Relaxed surfaces of ScBiTe3 (R3m)

Miller indices refer to the conventional cell with roughly a = 4.2 Å, c = 29.8 Å. A slab's termination, or an adsorbate's site, needn't be the most stable one. Unless it was free, the lattice is the bulk crystal's, which may come from another functional.

A (0001) slab (2 Bi, 2 Sc and 6 Te atoms), relaxed in r2SCAN+rVV10 with the first 4 atoms held:
10
Lattice="4.2484 0 0 -2.1242 3.6792 0 0 0 32.4676" pbc="T T F"
Sc 0 0 13.199
Te 2.124 1.226 14.697
Te 0 2.453 17.771
Bi 0 0 19.51
Te 0 0 7.492
Bi 2.124 1.226 9.228
Te 0 2.453 11.389
Te 2.124 1.226 21.663
Sc 0 2.453 23.495
Te 0 0 24.943

A (11-20) slab (6 Bi, 6 Sc and 18 Te atoms), relaxed in r2SCAN+rVV10 with the first 10 atoms held:
30
Lattice="7.3584 0 0 2.4528 10.3207 0 0 0 25.521" pbc="T T F"
Te 4.906 1.448 11.698
Te 2.453 4.522 11.698
Bi 7.358 6.261 11.698
Te 4.906 8.492 11.698
Sc 2.453 10.271 11.698
Te 1.226 1.448 13.823
Te 6.132 4.522 13.823
Bi 3.679 6.261 13.823
Te 8.585 8.492 13.823
Sc 6.132 10.271 13.823
Te 5.032 1.337 7.281
Te 2.506 4.774 7.251
Te 4.694 8.649 7.425
Bi 7.551 6.405 7.463
Sc 7.36 0.031 7.878
Sc 3.65 0.066 9.384
Te 6.157 4.669 9.364
Bi 3.717 6.399 9.369
Te 8.417 8.473 9.528
Te 1.237 1.632 9.727
Te 4.916 1.632 15.794
Te 4.738 8.473 15.993
Sc 7.329 0.066 16.137
Te 2.477 4.669 16.157
Bi 7.397 6.399 16.152
Sc 3.681 0.031 17.643
Bi 3.872 6.405 18.058
Te 8.373 8.649 18.096
Te 1.352 1.337 18.24
Te 6.185 4.774 18.27

A (0 1 -1 11) slab (6 Bi, 6 Sc and 18 Te atoms), relaxed in r2SCAN+rVV10 with the first 14 atoms held:
30
Lattice="4.2484 0 0 2.1242 16.9855 0 0 0 28.8527" pbc="T T F"
Te 4.248 9.445 11.921
Sc 2.124 1.797 12.016
Te 4.248 3.681 12.461
Bi 2.124 11.476 12.557
Te 4.248 13.806 13.584
Te 2.124 6.523 14.157
Sc 2.124 15.86 14.251
Te 2.124 0.759 14.696
Bi 4.248 8.554 14.793
Te 2.124 10.883 15.82
Te 4.248 3.601 16.392
Sc 4.248 12.938 16.487
Te 2.124 14.823 16.932
Bi 2.124 5.632 17.028
Te 4.252 15.442 7.538
Bi 4.252 0.472 8.349
Te 2.127 2.741 9.088
Te 2.124 12.328 9.646
Sc 4.248 4.798 9.888
Te 2.124 6.583 9.96
Bi 4.247 14.308 10.318
Te 2.126 16.73 11.219
Te 4.248 8.093 17.919
Te 2.122 0.608 18.828
Sc 2.124 10.109 18.786
Bi 4.246 2.538 19.22
Te 4.248 11.985 19.171
Te 2.123 5.153 20.259
Sc 4.247 7.144 20.574
Te 2.123 8.932 21.38

A (01-18) slab (6 Bi, 6 Sc and 18 Te atoms), relaxed in r2SCAN+rVV10 with the first 10 atoms held:
30
Lattice="4.2484 0 0 0 14.24 0 0 0 29.6705" pbc="T T F"
Te 0 13.167 12.783
Bi 2.124 1.033 13.092
Te 0 3.495 13.741
Sc 2.124 5.629 14.078
Te 0 7.56 14.221
Te 2.124 10.632 15.45
Bi 0 12.738 15.759
Te 2.124 0.96 16.407
Sc 0 3.094 16.744
Te 2.124 5.025 16.887
Te 0 4.276 7.541
Bi 2.124 6.359 8.045
Te 0 8.8 8.439
Te 0 12.688 8.86
Sc 2.124 10.887 9.06
Te 2.124 1.439 10.061
Bi 0 3.498 10.467
Te 2.124 6.157 10.977
Sc 0 8.318 11.407
Te 2.124 10.175 11.781
Te 0 8.162 18.327
Bi 2.124 10.248 18.631
Te 0 12.829 18.974
Sc 2.124 0.701 19.465
Te 0 2.612 19.547
Te 2.124 5.553 21.121
Bi 0 7.513 21.256
Sc 0 12.377 21.743
Te 2.124 10.328 21.794
Te 2.124 0.017 22.246
